Relaxed structures from a DFT study of these cases:
- C on O's site with added F near the interface of amorphous Al2O3 on amorphous InGaZnO4
- C on O's site near the interface of amorphous Al2O3 on amorphous InGaZnO4

They can include metastable forms and reference structures, such as a clean host or a free molecule. Learned potentials proposed many of the starting structures, and made any amorphous part.

A periodic cell (Al52CFGa20In20O157Zn20, charge +2, net moment 1 μB), relaxed in r2SCAN:
271
Lattice="11 0 0 0 11 0 0 0 25.6374" pbc="T T T"
O 7.58 9.496 0.235
O 0.273 9.93 0.247
Ga 8.298 3.767 0.316
In 2.574 3.964 0.5
Zn 6.949 0.271 0.67
Zn 3.544 0.555 0.664
O 5.703 7.197 0.667
Ga 5.695 5.313 1.088
O 8.97 5.34 1.107
In 3.57 7.517 1.084
O 1.384 7.733 1.147
In 9.414 9.096 1.067
O 5.862 3.24 1.19
In 10.949 6.152 1.16
O 3.841 5.392 1.341
O 3.088 2.214 1.637
O 9.08 2.671 1.612
Zn 10.985 2.906 1.632
O 3.357 9.824 1.581
O 0.419 0.986 1.746
Zn 1.479 9.667 1.833
O 0.932 4.481 2.188
O 5.854 0.298 2.36
O 8.814 10.61 2.481
Ga 5.821 2.127 2.585
O 9.657 7.554 2.561
O 6.398 5.559 2.886
Zn 8.463 5.824 2.963
Ga 10.385 0.318 3.095
O 4.296 7.71 3.093
Ga 2.849 2.023 3.426
Zn 8.855 2.879 3.506
O 0.425 9.748 3.504
In 4.307 9.892 3.461
O 1.073 6.725 3.74
O 7.163 2.104 3.866
O 4.6 2.686 3.898
Zn 4.987 4.687 3.965
Ga 1.36 4.88 3.968
Ga 10.772 8.005 3.973
O 2.939 0.362 4.147
In 7.392 10.918 4.127
O 9.37 4.545 4.267
Zn 2.888 7.138 4.279
In 6.033 7.321 4.283
O 1.669 3.015 4.387
O 6.053 9.375 4.44
O 10.13 1.48 4.505
O 3.222 5.199 4.592
O 7.928 6.88 5.006
Zn 1.631 10.214 5.021
O 2.976 8.856 5.147
Ga 5.698 2.395 5.503
O 8.8 10.081 5.48
Zn 0.11 2.974 5.641
O 6.14 4.215 5.576
O 10.713 8.158 5.794
O 6.517 0.837 5.928
O 0.858 4.9 5.899
In 8.301 4.985 5.962
O 5.041 6.838 6.14
In 2.784 4.007 6.358
In 9.802 0.553 6.498
In 8.696 8.239 6.539
O 4.104 2.28 6.607
Zn 0.312 6.53 6.702
O 0.885 10.749 6.754
In 3.847 8.268 6.941
O 9.734 2.64 7.04
Zn 2.661 0.883 7.196
O 1.486 2.524 7.192
Zn 5.67 5.346 7.285
O 9.441 6.32 7.372
O 4.212 10.21 7.54
O 1.808 7.655 7.638
O 7.054 8.802 7.71
In 6.386 10.822 7.69
O 7.471 4.46 7.806
Ga 0.814 9.275 7.894
O 8.451 0.433 8.145
O 3.984 4.49 8.08
Ga 4.37 2.64 8.529
In 8.1 2.58 8.496
O 6.073 1.913 8.6
O 10.128 9.053 8.654
In 0.248 3.014 8.8
Zn 8.643 5.517 8.998
O 3.317 1.114 9.134
O 5.823 6.16 9.122
O 1.968 9.677 9.35
O 10.958 1.083 9.548
Ga 3.971 10.214 9.453
Zn 2.094 7.584 9.625
In 6.444 8.134 9.552
O 9.482 3.838 9.672
O 4.273 8.312 9.701
O 5.903 10.433 9.842
O 1.667 3.912 10.012
Ga 4.506 5.226 9.982
In 9.312 10.982 10.032
Zn 1.622 0.409 10.181
O 8.268 7.051 10.209
Ga 9.919 7.951 10.169
O 4.514 3.383 10.362
O 0.377 6.917 10.43
Zn 6.099 1.439 10.519
O 8.046 1.609 10.545
O 3.057 6.3 10.731
Ga 2.87 3.027 11.187
O 9.504 9.379 11.338
F 3.623 10.23 11.395
Ga 4.374 7.473 11.5
In 1.12 5.276 11.587
O 2.096 1.471 11.689
In 9.146 2.908 11.723
O 5.411 5.931 11.826
Zn 7.452 6.261 11.931
O 5.828 8.551 12.044
O 5.313 1.343 12.248
Zn 5.453 10.455 12.249
O 10.983 3.574 12.344
O 8.143 4.583 12.43
O 2.802 4.239 12.564
Ga 1.425 9.639 12.56
O 9.978 1.096 12.72
Ga 0.754 1.596 12.916
Zn 4.432 4.849 13.232
Ga 9.512 8.952 13.164
O 8.148 7.692 13.258
O 3.611 7.788 13.368
O 0.272 8.324 13.356
O 0.486 5.688 13.585
C 2.951 8.849 13.617
Ga 5.944 2.109 13.75
Ga 6.569 8.411 13.83
O 1.254 10.96 13.841
O 7.782 2.249 13.854
O 5.887 3.933 14.05
Al 7.788 4.111 14.091
O 6.296 10.204 14.11
Al 0.063 4.08 14.164
O 0.977 2.586 14.385
Al 0.556 7.067 14.603
O 9.419 9.931 14.698
In 9.294 1.059 14.802
O 9.433 3.888 14.896
O 3.069 9.224 14.869
O 7.467 5.621 15.057
O 4.131 5.697 15.27
O 5.665 7.615 15.285
O 5.306 1.464 15.39
O 2.041 6.853 15.504
Al 3.769 7.448 15.493
Al 1.776 10.571 15.464
O 10.217 7.261 15.704
Al 6.199 10.955 15.71
Al 5.828 5.597 15.801
O 3.074 3.426 15.851
O 0.693 4.357 16.042
Al 2.442 5.083 16.021
Al 1.413 2.563 16.102
Al 8.647 6.499 16.083
Al 9.802 8.996 16.221
O 7.821 0.343 16.269
O 2.235 1.004 16.273
O 0.521 9.652 16.297
Al 4.57 2.752 16.441
O 8.145 8.226 16.373
O 10.517 1.909 16.469
Al 9.747 3.573 16.706
O 5.728 4.075 16.794
O 5.502 9.739 16.776
Al 6.498 8.199 16.968
O 8.894 5.159 17.235
O 8.048 2.834 17.286
O 3.899 7.711 17.31
O 6.583 6.366 17.389
Al 7.241 4.348 17.676
O 2.77 10.181 17.676
Al 7.875 1.176 17.821
O 2.489 5.292 17.793
O 4.276 1.921 17.943
Al 4.221 9.348 17.918
O 1.54 2.608 18.034
Al 1.039 9.622 18.014
Al 2.628 1.05 18.143
Al 2.701 6.906 18.397
O 10.134 9.133 18.381
O 10.324 3.54 18.495
O 1.345 7.99 18.538
Al 10.883 1.815 18.647
Al 1.15 4.343 18.621
O 6.455 0.529 18.657
O 6.699 8.501 18.729
O 0.876 0.222 18.786
O 9.321 0.841 18.765
O 0.108 5.782 18.864
Al 9.45 5.08 19.217
Al 7.179 6.787 19.179
Al 10.677 7.467 19.245
O 8.927 6.879 19.317
O 7.456 4.775 19.372
Al 5.096 1.522 19.5
Al 9.474 10.304 19.616
O 4.545 9.355 19.676
Al 6.374 9.977 19.832
O 3.313 0.892 19.903
O 3.445 6.76 19.973
O 1.875 4.268 20.322
O 0.458 1.926 20.425
O 5.929 6.402 20.383
O 5.979 2.817 20.457
O 8.003 10.172 20.502
Al 0.988 0.207 20.697
Al 6.136 4.636 20.825
Al 4.844 7.777 20.795
O 2.068 9.76 20.837
O 5.56 0.368 20.897
O 9.766 4.741 20.938
O 0.106 7.505 20.969
O 10.466 10.345 21.03
Al 3.747 10.483 20.98
Al 2.938 5.485 21.083
Al 1.292 3.019 21.466
O 6.208 8.8 21.473
O 4.364 4.583 21.65
Al 6.598 1.679 21.834
Al 0.042 5.816 21.81
Al 1.656 8.193 21.778
O 3.607 8.27 22.032
Al 7.601 9.636 22.148
O 8.267 2.361 22.25
O 1.806 6.303 22.159
O 7.185 4.871 22.318
Al 8.873 4.218 22.396
O 0.994 0.48 22.507
O 2.68 2.477 22.5
O 0.426 3.994 22.627
Al 10.609 10.254 22.849
O 3.859 10.953 22.776
Al 4.133 3.38 22.934
O 6.987 0.119 23.011
O 9.071 9.097 22.986
O 5.607 2.416 23.135
O 9.779 5.968 23.086
Al 2.452 0.873 23.306
O 0.763 8.874 23.274
O 5.024 6.459 23.599
Al 6.578 5.78 23.725
Al 4.142 7.928 23.659
Al 9.275 7.484 23.774
Al 5.348 10.848 23.755
Al 8.713 1.745 23.872
O 10.005 0.548 24.173
O 9.314 3.566 24.208
O 7.578 7.189 24.204
Al 0.104 3.95 24.328
O 5.358 9.143 24.267
O 4.059 3.492 24.698
O 2.819 8.057 24.779
O 2.135 0.546 24.963
Al 5.717 2.665 25.031
Al 1.039 8.413 25.018
O 6.691 4.625 25.109
O 5.202 0.831 25.241
O 7.508 1.972 25.181
O 0.999 5.163 25.215
O 10.266 7.678 25.238
Al 6.558 8.242 25.219
O 0.578 2.591 25.344
Al 0.433 0.758 25.504

A periodic cell (Al52CFGa20In20O157Zn20, net moment 1 μB), relaxed in r2SCAN:
271
Lattice="11 0 0 0 11 0 0 0 25.6374" pbc="T T T"
O 7.592 9.497 0.22
O 0.302 9.94 0.235
Ga 8.298 3.783 0.308
In 2.574 3.975 0.478
O 5.704 7.194 0.64
Zn 6.992 0.281 0.687
Zn 3.571 0.567 0.688
Ga 5.7 5.314 1.075
O 8.959 5.365 1.083
In 3.574 7.521 1.09
O 1.392 7.739 1.139
In 9.431 9.109 1.059
O 5.875 3.254 1.168
In 10.947 6.165 1.172
O 3.846 5.396 1.31
O 3.101 2.243 1.618
O 9.094 2.694 1.592
Zn 10.998 2.925 1.635
O 3.374 9.817 1.559
O 0.427 1.005 1.73
Zn 1.497 9.671 1.84
O 0.937 4.507 2.18
O 5.855 0.326 2.336
O 8.811 10.649 2.422
Ga 5.828 2.152 2.575
O 9.672 7.568 2.551
O 6.398 5.565 2.861
Zn 8.455 5.849 2.954
Ga 10.388 0.326 3.072
O 4.275 7.707 3.094
Ga 2.854 2.055 3.41
Zn 8.872 2.901 3.496
O 0.428 9.763 3.492
In 4.302 9.893 3.458
O 1.093 6.757 3.743
O 7.176 2.132 3.845
O 4.603 2.713 3.876
Zn 4.983 4.715 3.963
Ga 1.359 4.907 3.969
Ga 10.775 8.022 3.982
O 2.923 0.372 4.064
In 7.388 10.939 4.099
O 9.384 4.577 4.234
In 6.025 7.33 4.283
O 1.656 3.034 4.352
Zn 2.902 7.161 4.354
O 6.07 9.379 4.374
O 10.124 1.499 4.46
O 3.218 5.212 4.592
O 7.928 6.895 4.986
Zn 1.651 10.262 5.023
O 3.005 8.906 5.168
O 8.806 10.069 5.405
Ga 5.702 2.425 5.487
O 6.155 4.247 5.55
Zn 0.129 2.967 5.634
O 10.707 8.166 5.797
O 6.458 0.824 5.871
O 0.854 4.908 5.892
In 8.319 5.004 5.944
O 5.012 6.898 6.127
In 9.799 0.54 6.438
In 2.772 4.026 6.372
In 8.679 8.255 6.533
O 4.122 2.332 6.587
Zn 0.323 6.542 6.722
O 0.85 10.767 6.721
O 9.754 2.616 7.01
In 3.848 8.338 7.004
O 1.498 2.484 7.15
Zn 2.67 0.892 7.321
Zn 5.688 5.417 7.255
O 9.446 6.332 7.356
O 1.796 7.678 7.635
O 4.154 10.331 7.572
O 7.026 8.845 7.703
In 6.332 10.865 7.679
O 7.468 4.484 7.789
Ga 0.801 9.303 7.866
O 4.006 4.548 8.048
O 8.414 0.439 8.056
In 8.124 2.588 8.445
O 6.123 1.944 8.545
Ga 4.448 2.709 8.476
O 10.112 9.042 8.638
In 0.283 2.855 8.813
Zn 8.678 5.495 8.973
O 5.796 6.244 9.085
O 3.384 1.299 9.236
O 1.992 9.76 9.268
Ga 3.906 10.358 9.518
O 10.918 0.959 9.6
O 9.51 3.791 9.61
Zn 2.104 7.692 9.635
In 6.442 8.194 9.573
O 4.244 8.403 9.72
O 1.712 3.877 9.88
Ga 4.5 5.263 9.923
O 5.88 10.52 9.86
In 9.197 10.9 9.923
Ga 9.915 7.915 10.144
O 8.274 6.995 10.189
O 4.609 3.431 10.32
O 0.415 6.948 10.441
Zn 6.088 1.539 10.51
O 8.048 1.584 10.538
O 3.071 6.33 10.698
Zn 1.175 10.91 10.663
Ga 2.882 2.826 10.944
O 9.333 9.318 11.285
F 3.664 10.304 11.444
In 1.255 5.264 11.498
Ga 4.362 7.531 11.493
O 1.986 1.424 11.649
In 9.207 2.897 11.63
O 5.411 5.977 11.8
Zn 7.444 6.224 11.893
O 5.821 8.592 12.043
O 10.919 3.807 12.213
Zn 5.492 10.515 12.235
O 5.359 1.421 12.286
O 2.828 4.058 12.365
O 8.085 4.508 12.392
Ga 1.3 9.616 12.63
O 10.051 1.281 12.852
Zn 4.406 4.746 12.971
Ga 0.894 1.471 13.083
Ga 9.456 8.859 13.077
O 8.086 7.62 13.26
O 3.569 7.794 13.352
O 0.191 8.237 13.427
O 0.827 5.633 13.701
C 2.885 8.83 13.651
Ga 5.937 2.152 13.818
Ga 6.53 8.411 13.824
O 7.751 2.303 14.013
Al 0.073 4.091 13.955
O 1.241 10.906 14.049
O 5.813 4.017 14.072
Al 7.913 4.114 14.087
O 6.287 10.213 14.122
O 1.054 2.717 14.374
O 9.349 9.934 14.549
Al 0.556 7.017 14.683
In 9.297 1.062 14.829
O 9.552 3.973 14.855
O 3.059 9.171 14.913
O 7.474 5.544 15.09
O 4.037 5.681 15.213
O 5.65 7.579 15.268
O 5.302 1.469 15.438
Al 5.738 5.292 15.465
Al 3.773 7.422 15.515
O 2.006 6.902 15.68
O 10.127 7.208 15.684
Al 1.813 10.488 15.66
Al 6.212 10.947 15.727
O 3.058 3.423 15.907
Al 9.734 8.973 15.997
Al 1.391 2.565 16.133
Al 2.429 5.088 16.061
Al 8.527 6.508 16.203
O 7.842 0.32 16.287
O 2.23 1.021 16.318
O 8.101 8.294 16.346
O 10.527 1.918 16.421
O 0.7 4.321 16.375
O 0.381 9.645 16.367
Al 4.531 2.725 16.502
Al 9.839 3.618 16.699
O 5.691 4.074 16.792
O 5.478 9.741 16.78
Al 6.443 8.152 16.961
O 8.045 2.853 17.239
O 8.956 5.142 17.259
O 3.984 7.682 17.341
O 6.789 6.366 17.407
Al 7.249 4.398 17.629
O 2.679 10.095 17.553
Al 7.894 1.204 17.818
O 2.578 5.278 17.839
Al 4.18 9.352 17.899
O 4.252 1.887 17.99
O 1.529 2.562 18.106
Al 0.924 9.564 18.085
Al 2.586 1.038 18.18
Al 2.741 6.899 18.403
O 10.299 3.498 18.541
Al 1.137 4.35 18.513
O 1.371 7.954 18.578
O 10.181 9.1 18.625
O 6.472 0.538 18.659
Al 10.892 1.814 18.731
O 6.703 8.5 18.727
O 0.889 0.199 18.831
O 9.331 0.838 18.782
O 0.105 5.764 18.888
Al 9.453 5.037 19.237
Al 7.213 6.799 19.184
Al 10.682 7.438 19.311
O 7.462 4.718 19.367
O 8.94 6.838 19.387
Al 5.093 1.483 19.522
O 4.529 9.349 19.652
Al 9.473 10.324 19.69
Al 6.376 9.969 19.815
O 3.302 0.818 19.919
O 3.47 6.766 19.993
O 1.872 4.273 20.297
O 5.949 6.384 20.363
O 0.46 1.905 20.49
O 5.973 2.783 20.47
O 7.984 10.193 20.529
Al 0.994 0.191 20.749
Al 6.158 4.612 20.788
Al 4.864 7.755 20.784
O 5.559 0.333 20.904
O 2.036 9.724 20.852
O 9.781 4.705 20.966
O 0.108 7.468 21.03
Al 3.734 10.407 21.013
Al 2.949 5.467 21.059
O 10.439 10.402 21.112
Al 1.323 3.039 21.451
O 6.22 8.775 21.461
O 4.38 4.567 21.622
Al 6.602 1.65 21.835
Al 0.072 5.778 21.835
Al 1.655 8.168 21.798
O 3.638 8.328 22.019
O 1.855 6.298 22.169
Al 7.596 9.622 22.159
O 8.266 2.343 22.25
O 7.185 4.861 22.302
Al 8.859 4.198 22.395
O 2.706 2.467 22.478
O 1.029 0.448 22.558
O 0.494 4.013 22.639
O 3.871 10.948 22.793
Al 4.154 3.376 22.912
Al 10.617 10.253 22.897
O 6.988 0.107 23.02
O 9.068 9.089 23.004
O 5.617 2.403 23.132
O 9.802 5.946 23.112
Al 2.482 0.887 23.324
O 0.764 8.855 23.289
O 5.029 6.466 23.542
Al 4.155 7.937 23.647
Al 6.577 5.781 23.699
Al 9.289 7.472 23.776
Al 5.357 10.848 23.77
Al 8.724 1.746 23.876
O 10.012 0.552 24.192
O 9.325 3.559 24.186
O 7.582 7.182 24.188
Al 0.106 3.976 24.324
O 5.374 9.139 24.262
O 4.068 3.499 24.675
O 2.834 8.051 24.768
O 2.166 0.582 24.983
Al 5.725 2.667 25.021
Al 1.054 8.408 25.027
O 6.694 4.625 25.078
O 5.215 0.838 25.243
O 7.518 1.977 25.175
O 0.997 5.189 25.213
O 10.271 7.686 25.242
Al 6.575 8.241 25.212
O 0.59 2.614 25.334
Al 0.459 0.776 25.508

A periodic cell (Al52CFGa20In20O157Zn20, charge +3), relaxed in r2SCAN:
271
Lattice="11 0 0 0 11 0 0 0 25.6374" pbc="T T T"
Ga 8.312 3.76 0.313
O 7.563 9.486 0.268
O 0.266 9.928 0.266
In 2.581 3.956 0.503
Zn 6.923 0.261 0.656
Zn 3.532 0.553 0.663
O 5.678 7.225 0.711
Ga 5.694 5.314 1.036
O 8.96 5.347 1.1
In 10.933 6.147 1.117
In 3.538 7.498 1.138
In 9.408 9.09 1.066
O 5.836 3.225 1.159
O 1.371 7.731 1.179
O 3.848 5.372 1.375
O 9.128 2.671 1.594
O 3.102 2.198 1.668
Zn 0.032 2.918 1.665
O 3.315 9.895 1.681
O 0.435 0.98 1.769
Zn 1.448 9.656 1.851
O 0.929 4.543 2.197
O 5.848 0.263 2.405
Ga 5.779 2.113 2.542
O 8.825 10.571 2.527
O 9.715 7.555 2.557
O 6.398 5.548 2.813
Zn 8.491 5.82 2.953
Ga 10.392 0.312 3.103
O 4.221 7.746 3.141
Ga 2.872 2.044 3.46
Zn 8.871 2.894 3.475
In 4.265 9.919 3.534
O 0.461 9.762 3.579
O 7.158 2.139 3.775
O 4.621 2.709 3.89
Zn 4.943 4.712 3.869
O 1.148 6.772 3.914
Ga 1.371 4.91 3.979
Ga 10.814 8.007 3.97
In 6.049 7.317 4.091
In 7.375 10.946 4.122
O 1.621 3.024 4.309
O 9.395 4.547 4.26
O 3.021 0.478 4.414
O 10.103 1.471 4.503
O 3.216 5.176 4.621
Zn 2.971 7.145 4.566
O 5.996 9.394 4.591
O 7.929 6.874 4.841
Zn 1.671 10.243 5.087
O 3.047 8.918 5.303
Ga 5.844 2.513 5.435
O 6.189 4.334 5.447
O 8.7 10.077 5.54
Zn 0.183 2.909 5.624
O 10.559 8.101 5.815
O 0.855 4.829 5.944
In 8.239 4.953 5.906
O 6.841 1.085 5.966
O 5.072 6.826 5.958
In 2.832 4.082 6.429
In 8.45 8.192 6.426
In 9.779 0.584 6.469
O 4.315 2.479 6.609
Zn 0.083 6.334 6.737
O 0.728 10.643 6.743
Zn 3.01 0.984 6.832
In 4.551 8.62 6.773
O 9.806 2.692 7.041
O 1.629 2.458 7.168
Zn 5.647 5.414 7.223
O 9.209 6.34 7.333
O 4.454 10.649 7.256
Ga 0.366 8.953 7.365
O 1.429 7.503 7.645
O 6.775 8.778 7.574
In 6.593 10.951 7.633
O 7.387 4.376 7.748
O 4.045 4.579 8.118
O 8.576 0.465 8.188
In 8.165 2.6 8.546
Ga 4.504 2.742 8.561
O 6.151 1.933 8.739
In 0.233 3.159 8.699
O 10.025 9.048 8.653
O 3.991 8.566 8.866
O 3.437 1.121 9.048
Zn 8.381 5.548 9.006
O 5.972 6.206 9.1
Zn 2.361 7.25 9.233
Ga 4.221 10.391 9.229
O 0.014 1.215 9.527
In 6.373 8.194 9.608
O 9.459 3.921 9.651
O 6.056 10.406 9.693
Zn 1.791 1.047 9.931
O 1.624 4.016 9.999
In 9.488 10.96 10.047
Ga 4.75 5.264 10.101
Ga 9.973 7.896 10.139
O 8.293 7.097 10.231
O 1.402 9.712 10.252
O 4.506 3.426 10.401
O 0.51 6.978 10.451
Zn 6.244 1.296 10.599
O 8.181 1.545 10.582
O 3.358 6.451 10.595
F 3.734 10.178 11.121
Ga 2.836 3.245 11.243
C 1.754 9.348 11.27
O 9.783 9.361 11.334
O 2.241 1.581 11.699
In 0.96 5.359 11.664
O 5.804 8.459 11.655
In 9.212 2.871 11.773
O 5.526 5.773 11.92
Ga 4.423 7.274 11.907
Zn 7.559 6.339 12.029
O 5.42 1.101 12.277
O 0.008 3.598 12.349
O 8.206 4.596 12.44
Zn 5.503 10.201 12.393
O 2.755 4.487 12.565
O 10.163 0.982 12.744
Ga 0.964 1.337 12.995
Ga 9.793 9.012 13.147
O 8.312 7.808 13.216
O 3.403 7.697 13.319
Zn 4.417 4.789 13.396
Ga 2.154 9.079 13.456
O 0.464 8.283 13.599
Ga 6.025 2.006 13.716
O 7.869 2.192 13.739
O 0.291 5.679 13.677
O 1.646 10.809 13.853
O 5.93 3.817 14.026
Al 7.801 4.095 14.081
Al 0.057 4.002 14.171
O 6.38 10.125 14.186
O 0.964 2.479 14.384
Ga 7.146 8.484 14.42
O 9.433 9.918 14.694
In 9.366 1.071 14.808
Al 0.488 6.96 14.802
O 9.422 3.771 14.923
O 7.487 5.639 15.044
O 4.151 5.741 15.223
O 3.094 9.245 15.158
Al 3.703 7.56 15.291
O 5.699 7.61 15.326
O 5.365 1.464 15.392
O 2.019 6.795 15.598
Al 1.998 10.523 15.652
O 3.12 3.441 15.801
Al 5.835 5.704 15.812
Al 6.209 10.957 15.762
O 10.147 7.286 15.899
O 0.726 4.319 16.013
Al 2.492 5.086 16.036
Al 1.446 2.565 16.104
Al 8.557 6.497 16.231
O 8.004 8.329 16.216
O 7.862 0.321 16.277
O 2.323 1.064 16.315
Al 9.831 9.065 16.276
O 0.508 9.767 16.335
Al 4.617 2.778 16.417
O 10.547 1.882 16.52
Al 9.743 3.522 16.731
O 5.736 4.152 16.78
O 5.503 9.781 16.852
Al 6.373 8.196 17.044
O 8.03 2.802 17.302
O 8.906 5.096 17.253
O 3.997 7.686 17.329
O 6.745 6.398 17.377
Al 7.243 4.316 17.695
O 2.739 10.223 17.707
Al 7.894 1.149 17.835
O 2.531 5.264 17.813
O 4.33 1.982 17.946
Al 4.167 9.35 17.905
Al 1.021 9.644 18.04
O 1.564 2.621 18.058
Al 2.672 1.111 18.162
Al 2.74 6.905 18.361
O 10.104 9.131 18.363
O 10.332 3.521 18.513
O 1.362 7.996 18.509
Al 1.187 4.335 18.642
O 6.473 0.528 18.672
Al 10.895 1.803 18.66
O 0.86 0.221 18.834
O 9.326 0.836 18.794
O 6.742 8.493 18.762
O 0.136 5.765 18.852
Al 9.479 5.059 19.208
Al 7.217 6.785 19.222
Al 10.713 7.449 19.222
O 8.963 6.866 19.272
O 7.452 4.785 19.383
Al 5.129 1.541 19.499
Al 9.474 10.298 19.635
O 4.547 9.366 19.67
Al 6.374 9.981 19.837
O 3.351 0.926 19.894
O 3.434 6.773 19.974
O 1.884 4.27 20.346
O 0.459 1.928 20.448
O 5.93 6.413 20.39
O 5.995 2.827 20.474
O 8.002 10.166 20.519
Al 0.973 0.206 20.719
Al 6.138 4.643 20.834
Al 4.831 7.789 20.791
O 5.571 0.378 20.907
O 9.769 4.756 20.936
O 2.088 9.781 20.855
O 0.124 7.508 20.952
O 10.466 10.322 21.048
Al 3.762 10.518 20.968
Al 2.939 5.5 21.092
Al 1.291 3.024 21.48
O 6.194 8.807 21.489
O 4.369 4.598 21.666
Al 6.606 1.684 21.843
Al 0.043 5.825 21.811
Al 1.668 8.196 21.78
O 3.601 8.239 22.055
O 1.8 6.301 22.176
Al 7.593 9.637 22.161
O 8.274 2.365 22.265
O 7.195 4.878 22.323
Al 8.888 4.22 22.399
O 0.98 0.477 22.529
O 2.674 2.475 22.515
O 0.404 3.986 22.633
O 3.859 10.956 22.774
Al 4.13 3.381 22.935
Al 10.606 10.245 22.865
O 6.991 0.123 23.029
O 9.064 9.099 23.006
O 5.604 2.415 23.142
O 9.775 5.974 23.087
Al 2.447 0.866 23.311
O 0.767 8.868 23.284
Al 6.586 5.782 23.725
O 5.025 6.455 23.669
Al 4.135 7.921 23.685
Al 5.344 10.844 23.75
Al 9.269 7.484 23.779
Al 8.713 1.739 23.884
O 10.005 0.546 24.201
O 9.324 3.561 24.227
O 7.575 7.19 24.228
Al 0.115 3.935 24.336
O 5.353 9.145 24.276
O 4.056 3.49 24.702
O 2.826 8.073 24.827
O 2.131 0.529 24.97
Al 5.714 2.655 25.022
Al 1.042 8.419 25.027
O 6.702 4.627 25.108
O 7.506 1.967 25.192
O 1.014 5.158 25.207
O 10.269 7.68 25.24
Al 6.539 8.237 25.232
O 5.198 0.819 25.25
O 0.609 2.592 25.37
Al 0.433 0.759 25.516
